Relaxed structures from a DFT study of these cases:
- the reaction O-H* + MoCl5 → O-MoCl4* + HCl at a full inhibitor layer of butylphosphonic acid (bound by BuPO3H2 + OH* → PC4H10O3* + H2O; 3.4 per nm²), less one molecule per cell, on amorphous SiO2 with 4.1 OH per nm²
- MoCl5 adsorbed on a full inhibitor layer of butylphosphonic acid (bound by BuPO3H2 + OH* → PC4H10O3* + H2O; 3.4 per nm²), less one molecule per cell, on amorphous SiO2 with 4.1 OH per nm²
- the reaction O-H* + MoCl5 → O-MoCl4* + HCl at a full inhibitor layer of butylphosphonic acid (bound by BuPO3H2 + OH* → PC4H10O3* + H2O; 3.4 per nm²) on amorphous SiO2 with 4.1 OH per nm²
- the reaction [C4H9O3P]H* + MoCl5 → [C4H9O3P]MoCl4* + HCl at a full inhibitor layer of butylphosphonic acid (bound by BuPO3H2 + OH* → PC4H10O3* + H2O; 3.4 per nm²), less one molecule per cell, on amorphous SiO2 with 4.1 OH per nm²
- the reaction [C4H9O3P]H* + MoCl5 → [C4H9O3P]MoCl4* + HCl at a full inhibitor layer of butylphosphonic acid (bound by BuPO3H2 + OH* → PC4H10O3* + H2O; 3.4 per nm²) on amorphous SiO2 with 4.1 OH per nm²
- MoCl5 adsorbed on a full inhibitor layer of butylphosphonic acid (bound by BuPO3H2 + OH* → PC4H10O3* + H2O; 3.4 per nm²) on amorphous SiO2 with 4.1 OH per nm²

They can include metastable forms and reference structures, such as a clean host or a free molecule. Learned potentials proposed many of the starting structures, and made any amorphous part.

A slab (C16Cl5H48MoO68P4Si29, net moment 1 μB), relaxed in r2SCAN+rVV10 with the first 34 atoms held:
171
Lattice="12.0481 0 0 -0.1842 12.0409 0 0 0 30" pbc="T T F"
H 6.495 8.504 6
H 1.397 2.37 6.221
H 5.891 4.253 6.189
H 11.44 11.547 6.236
O 0.269 11.591 6.618
O 0.771 2.226 6.933
O 8.161 3.645 7.092
H 10.633 4.226 7.212
Si 6.606 3.958 7.436
Si 6.571 8.685 7.449
Si 0.771 0.764 7.654
O 7.192 10.182 7.744
H 2.94 4.14 7.884
Si 9.444 3.98 8.027
O 5.941 2.668 8.148
O 7.549 7.546 8.092
O 5.076 8.57 8.086
O 2.237 0.405 8.21
O 6.488 5.182 8.481
O 9.145 0.083 8.704
O 11.695 0.874 8.784
O 9.067 5.368 8.81
O 3.884 10.753 8.875
O 9.703 2.679 8.951
Si 7.654 6.183 8.968
Si 7.948 10.878 9.001
Si 3.326 0.06 9.346
Si 10.2 1.178 9.301
Si 4.285 9.267 9.312
O 8.806 9.659 9.647
O 2.968 8.441 9.835
O 6.863 11.426 10.101
O 5.329 9.28 10.562
O 2.308 11.819 10.685
Si 2.999 4.32 9.329
O 3.014 5.911 9.494
O 4.472 1.165 9.664
Si 5.349 2.528 9.661
O 4.357 3.748 9.98
O 1.777 3.652 10.154
O 7.313 6.459 10.519
Si 2.853 7.042 10.605
O 6.509 2.692 10.793
O 10.297 1.075 10.9
Si 9.23 9.458 11.196
O 1.408 6.844 11.318
O 10.744 9.933 11.395
O 11.697 3.281 11.488
O 4.123 7.063 11.628
O 9.037 3.186 11.709
Si 1.256 3.348 11.658
O 9.011 7.961 11.748
Si 7.137 11.469 11.725
Si 10.435 2.366 11.882
Si 4.983 8.426 11.943
Si 7.59 2.498 11.979
Si 7.671 7.068 11.965
Si 1.956 0.336 12.095
O 7.828 0.906 12.068
O 8.296 10.425 12.074
O 1.943 1.966 12.185
O 0.251 11.895 12.211
O 6.432 7.979 12.512
O 1.58 4.61 12.661
Si 11.463 10.608 12.667
Si 1.083 6.157 12.752
O 6.009 11.108 12.845
O 3.981 9.292 12.881
O 7.98 5.886 13.02
O 0.416 9.433 13.157
O 2.62 11.621 13.243
O 11.584 6.276 13.265
O 10.738 1.826 13.36
O 7.199 2.926 13.499
O 1.859 7.148 13.814
O 10.403 11.191 13.761
Si 3.301 10.323 13.933
Si 1.112 8.54 14.31
Si 10.318 0.642 14.367
H 3.966 6.456 14.491
Si 5.867 11.405 14.457
O 6.161 0.945 14.649
Si 8.42 5.693 14.564
O 8.771 0.955 14.707
Si 7.453 1.905 14.745
O 4.889 6.66 14.701
O 9.082 4.25 14.844
Si 11.147 6.687 14.797
O 9.549 6.827 14.924
O 2.271 9.493 14.894
O 4.417 10.912 14.905
O -0.121 8.05 15.25
O 5.175 4.246 15.495
O 7.105 5.967 15.502
O 6.877 10.652 15.512
O 11.282 0.739 15.65
H 9.553 4.099 15.701
P 5.577 5.661 15.724
O 11.737 5.521 15.754
O 1.258 2.108 16.194
O 7.421 2.514 16.273
H 1.528 11.316 16.433
P 0.298 1.103 16.745
H 5.139 3.321 16.663
H 1.199 3.322 16.853
H 3.16 6.707 17.015
O 10.521 3.863 17.157
P 11.673 4.837 17.176
C 0.854 11.605 17.245
H 0.056 10.858 17.293
O 6.36 0.428 17.353
O 1.016 4.223 17.398
C 5.223 6.202 17.376
Mo 6.973 10.532 17.39
Cl 9.131 11.472 17.419
P 6.588 1.918 17.485
O 5.257 2.701 17.486
H 3.398 5.048 17.542
H 5.57 7.23 17.49
Cl 7.928 8.456 17.465
Cl 4.821 9.676 17.591
H 3.61 0.432 17.725
C 3.733 6.075 17.705
H 11.034 2.445 17.772
O 11.533 1.601 17.985
H 5.83 5.576 18.036
H 10.524 6.573 18.314
H 0.214 6.852 18.287
H 2.577 1.643 18.448
C 11.497 6.084 18.436
H 8.274 4.219 18.548
C 2.957 0.625 18.581
C 1.618 11.672 18.573
H 2.004 10.668 18.776
H 8.456 1.75 18.878
H 10.118 10.297 18.911
C 7.492 2.26 18.973
C 3.409 6.485 19.14
C 7.662 3.738 19.317
H 6.68 4.22 19.315
H 2.325 6.416 19.274
H 3.677 7.535 19.289
H 0.915 11.901 19.379
Cl 10.833 9.594 19.744
Cl 6.983 10.809 19.693
H 6.939 1.728 19.754
C 11.621 5.428 19.818
C 3.758 0.544 19.871
H 4.544 1.302 19.895
H 10.882 4.625 19.896
H 0.553 4.948 19.899
H 3.915 4.557 20.004
H 4.048 11.607 19.979
C 4.097 5.62 20.189
H 5.178 5.778 20.193
H 3.118 0.707 20.743
H 9.244 3.387 20.736
C 8.297 3.936 20.694
H 8.547 4.995 20.81
H 10.46 6.895 20.879
H 0.134 7.195 20.903
C 11.431 6.4 20.973
H 3.736 5.856 21.191
H 7.199 2.426 21.824
C 7.399 3.499 21.845
H 6.438 4.019 21.809
C 11.537 5.701 22.321
H 10.772 4.926 22.419
H 0.462 5.219 22.438
H 7.863 3.72 22.807
H 11.409 6.403 23.145

A slab (C16Cl4H47MoO68P4Si29, net moment 1 μB), relaxed in r2SCAN+rVV10 with the first 34 atoms held:
169
Lattice="12.0481 0 0 -0.1842 12.0409 0 0 0 30" pbc="T T F"
H 6.495 8.504 6
H 1.397 2.37 6.221
H 5.891 4.253 6.189
H 11.44 11.547 6.236
O 0.269 11.591 6.618
O 0.771 2.226 6.933
O 8.161 3.645 7.092
H 10.633 4.226 7.212
Si 6.606 3.958 7.436
Si 6.571 8.685 7.449
Si 0.771 0.764 7.654
O 7.192 10.182 7.744
H 2.94 4.14 7.884
Si 9.444 3.98 8.027
O 5.941 2.668 8.148
O 7.549 7.546 8.092
O 5.076 8.57 8.086
O 2.237 0.405 8.21
O 6.488 5.182 8.481
O 9.145 0.083 8.704
O 11.695 0.874 8.784
O 9.067 5.368 8.81
O 3.884 10.753 8.875
O 9.703 2.679 8.951
Si 7.654 6.183 8.968
Si 7.948 10.878 9.001
Si 3.326 0.06 9.346
Si 10.2 1.178 9.301
Si 4.285 9.267 9.312
O 8.806 9.659 9.647
O 2.968 8.441 9.835
O 6.863 11.426 10.101
O 5.329 9.28 10.562
O 2.308 11.819 10.685
Si 2.997 4.314 9.325
O 2.994 5.905 9.48
O 4.468 1.17 9.665
Si 5.347 2.531 9.657
O 4.36 3.756 9.983
O 1.784 3.62 10.143
O 7.298 6.476 10.508
Si 2.837 7.037 10.592
O 6.512 2.696 10.78
O 10.308 1.088 10.9
Si 9.221 9.47 11.207
O 1.391 6.82 11.301
O 10.716 9.982 11.449
O 11.715 3.285 11.501
O 4.12 7.049 11.598
O 9.037 3.191 11.719
Si 1.276 3.333 11.654
O 9.01 7.965 11.742
Si 7.128 11.473 11.729
Si 10.442 2.376 11.886
Si 4.981 8.407 11.935
O 7.845 0.906 12.038
Si 7.591 2.492 11.963
Si 7.671 7.068 11.956
Si 1.978 0.325 12.106
O 8.269 10.415 12.091
O 1.97 1.958 12.199
O 0.272 11.9 12.226
O 6.43 7.974 12.514
O 1.647 4.596 12.643
Si 1.095 6.133 12.746
Si 11.471 10.634 12.715
O 3.993 9.273 12.885
O 6.002 11.155 12.866
O 7.989 5.858 12.965
O 0.408 9.439 13.176
O 11.606 6.163 13.291
O 2.649 11.607 13.253
O 10.745 1.836 13.357
O 7.134 2.889 13.474
H 4.401 5.273 13.625
O 1.852 7.149 13.778
Si 3.31 10.293 13.948
O 10.492 11.248 13.867
O 5.027 5.875 14.043
Si 1.103 8.513 14.306
Si 10.318 0.704 14.415
Si 8.435 5.594 14.496
Si 5.885 11.381 14.493
O 8.742 0.928 14.665
Si 7.448 1.908 14.74
O 9.155 4.169 14.709
O 6.173 0.911 14.779
Si 11.142 6.602 14.809
O 9.532 6.753 14.893
O 2.269 9.464 14.896
O 4.439 10.851 14.932
O 11.916 7.989 15.224
O 7.08 5.725 15.424
P 5.543 5.353 15.454
O 6.916 10.575 15.492
O 5.208 3.922 15.645
O 11.173 1.059 15.737
H 9.474 4.079 15.659
O 11.685 5.475 15.85
H 2.782 6.097 16.115
O 7.524 2.609 16.224
H 0.23 10.836 16.291
H 1.676 11.854 16.325
H 4.942 7.448 16.374
C 4.844 6.408 16.7
H 5.154 2.784 16.768
Cl 9.605 10.408 16.828
C 0.793 11.551 16.897
C 3.391 6.057 17.025
P 12.028 0.991 17.056
O 9.917 4.305 17.206
O 0.797 2.205 17.256
P 11.146 5.141 17.329
Mo 7.275 10.378 17.327
O 7.336 0.411 17.422
O 5.392 2.054 17.423
H 3.334 5.027 17.389
P 6.933 1.86 17.482
H 10.198 7.301 17.49
Cl 7.518 8.112 17.49
H 5.475 6.302 17.585
H 2.782 8.02 17.661
H 0.498 3.532 17.773
Cl 5.037 10.214 17.878
H 11.869 7.269 18.032
H 1.799 10.022 17.991
H 10.386 0.07 18.08
O 0.292 4.5 18.071
C 10.914 6.737 18.098
C 2.811 7.004 18.072
O 10.987 0.828 18.23
H 7.635 4.716 18.243
C 1.205 10.912 18.226
H 1.78 6.698 18.259
H 3.066 0.165 18.597
H 0.309 10.56 18.748
H 6.025 4.198 18.76
H 8.658 2.624 18.884
C 7.566 2.685 18.916
C 7.093 4.144 19
C 2.011 11.824 19.142
H 4.574 7.432 19.284
H 1.596 0.658 19.413
C 3.574 7.006 19.39
C 10.422 6.679 19.541
H 9.907 8.763 19.537
H 9.404 6.281 19.55
Cl 7.838 10.665 19.564
H 7.216 2.092 19.768
H 3.673 5.988 19.78
H 11.039 5.987 20.125
H 3.051 7.598 20.143
C 10.435 8.059 20.189
H 3.107 10.251 20.152
H 7.157 5.841 20.297
H 11.47 8.413 20.251
C 7.309 4.76 20.382
C 2.46 11.096 20.4
H 8.351 4.619 20.684
H 1.601 10.71 20.955
H 3.017 11.757 21.066
H 5.331 4.357 21.174
C 6.377 4.209 21.453
H 8.746 7.761 21.508
H 6.527 3.141 21.62
C 9.795 8.06 21.568
H 9.83 9.05 22.025
H 10.303 7.362 22.239
H 6.542 4.71 22.408

A slab (C16Cl4H47MoO68P4Si29, net moment 1 μB), relaxed in r2SCAN+rVV10 with the first 34 atoms held:
169
Lattice="12.0481 0 0 -0.1842 12.0409 0 0 0 30" pbc="T T F"
H 6.495 8.504 6
H 1.397 2.37 6.221
H 5.891 4.253 6.189
H 11.44 11.547 6.236
O 0.269 11.591 6.618
O 0.771 2.226 6.933
O 8.161 3.645 7.092
H 10.633 4.226 7.212
Si 6.606 3.958 7.436
Si 6.571 8.685 7.449
Si 0.771 0.764 7.654
O 7.192 10.182 7.744
H 2.94 4.14 7.884
Si 9.444 3.98 8.027
O 5.941 2.668 8.148
O 7.549 7.546 8.092
O 5.076 8.57 8.086
O 2.237 0.405 8.21
O 6.488 5.182 8.481
O 9.145 0.083 8.704
O 11.695 0.874 8.784
O 9.067 5.368 8.81
O 3.884 10.753 8.875
O 9.703 2.679 8.951
Si 7.654 6.183 8.968
Si 7.948 10.878 9.001
Si 3.326 0.06 9.346
Si 10.2 1.178 9.301
Si 4.285 9.267 9.312
O 8.806 9.659 9.647
O 2.968 8.441 9.835
O 6.863 11.426 10.101
O 5.329 9.28 10.562
O 2.308 11.819 10.685
Si 3.01 4.303 9.331
O 3.008 5.897 9.474
O 4.47 1.164 9.659
Si 5.358 2.515 9.666
O 4.379 3.747 9.988
O 1.796 3.611 10.152
O 7.308 6.45 10.519
Si 2.85 7.028 10.585
O 6.515 2.615 10.82
O 10.322 1.099 10.903
Si 9.197 9.463 11.209
O 1.408 6.811 11.301
O 10.689 9.992 11.443
O 11.713 3.29 11.529
O 4.128 7.04 11.593
Si 1.282 3.329 11.666
O 9.014 7.951 11.729
Si 7.102 11.462 11.714
O 9.02 3.162 11.802
Si 10.449 2.367 11.915
Si 4.975 8.4 11.924
Si 7.591 2.419 12.015
Si 7.674 7.065 11.962
Si 1.991 0.309 12.122
O 7.925 0.847 12.103
O 8.186 10.351 12.084
O 1.951 1.94 12.203
O 0.297 11.848 12.298
O 6.411 7.942 12.518
O 1.666 4.587 12.647
Si 11.429 10.608 12.733
O 5.858 11.263 12.731
Si 1.158 6.132 12.756
O 3.981 9.261 12.871
O 8.025 5.905 13.02
O 0.309 9.385 13.241
O 11.68 6.164 13.336
O 2.714 11.627 13.253
O 10.768 1.817 13.387
O 7.07 2.76 13.536
O 1.908 7.184 13.762
O 10.366 11.222 13.81
Si 3.351 10.303 13.946
H 5.746 4.241 13.997
O 5.36 5.116 14.166
Si 1.134 8.519 14.327
Si 10.363 0.673 14.439
Si 5.961 11.231 14.381
Si 8.503 5.733 14.553
O 9.127 4.256 14.739
Si 7.445 1.834 14.849
O 7.123 10.203 14.786
O 6.335 0.684 14.943
O 8.871 1.072 14.912
Si 11.245 6.594 14.854
O 9.655 6.834 14.92
H 3.998 7.194 14.933
O 2.266 9.52 14.885
O 4.523 10.76 14.935
H 5.574 7.984 15.018
O 0 7.934 15.336
C 4.894 7.314 15.549
H 9.466 4.066 15.646
P 5.69 5.713 15.604
O 7.264 6.035 15.566
H 7.596 10.283 15.628
O 11.402 0.711 15.675
O 11.708 5.401 15.864
O 7.27 2.764 16.183
O 5.358 4.855 16.748
H 2.493 7.188 16.811
H 4.34 8.958 16.792
O 0.941 2.236 16.901
C 4.525 7.888 16.922
H 1.037 11.229 17
P 11.991 1.146 17.071
O 10.162 3.996 17.25
P 11.304 4.976 17.342
Cl 8.936 10.521 17.321
P 6.724 2.433 17.627
H 0.807 3.504 17.593
H 10.057 6.943 17.612
C 3.297 7.241 17.556
H 5.377 7.807 17.608
O 5.399 1.848 17.757
H 10.463 2.498 17.757
H 3.522 6.207 17.829
C 0.389 11.674 17.764
H 11.575 11.012 17.881
O 7.867 1.219 17.992
O 10.762 1.557 17.963
O 0.53 4.423 18.006
H 7.529 4.584 18.046
H 11.737 7.165 18.084
C 10.879 6.491 18.182
H 2.816 1.2 18.317
H 3.122 11.567 18.265
H 2.484 9.03 18.477
C 7.221 3.772 18.708
C 2.812 8.028 18.767
C 2.783 0.266 18.883
H 5.172 4.323 19.053
Mo 7.986 11.847 19.051
C 1.155 11.862 19.08
Cl 6.293 10.381 19.157
H 8.102 3.45 19.269
H 1.98 7.526 19.267
H 6.613 6.292 19.524
H 3.612 8.148 19.504
C 6.088 4.216 19.635
C 10.473 6.337 19.647
H 9.184 8.054 19.648
H 1.135 10.91 19.623
H 0.811 0.538 19.719
H 9.655 5.614 19.731
H 4.535 0.772 20.04
H 10.842 8.409 20.079
C 3.512 0.439 20.206
H 11.312 5.933 20.222
C 10.037 7.679 20.227
C 6.426 5.542 20.303
Cl 9.827 11.345 20.272
H 5.906 3.447 20.39
H 4.374 6.117 20.676
H 3.013 1.184 20.832
H 3.361 11.542 20.769
Cl 7.333 0.904 20.902
H 7.361 5.442 20.867
C 5.314 6.02 21.225
H 5.547 6.989 21.669
C 9.673 7.606 21.701
H 8.856 6.901 21.871
H 5.148 5.309 22.038
H 9.354 8.58 22.076
H 10.524 7.279 22.302
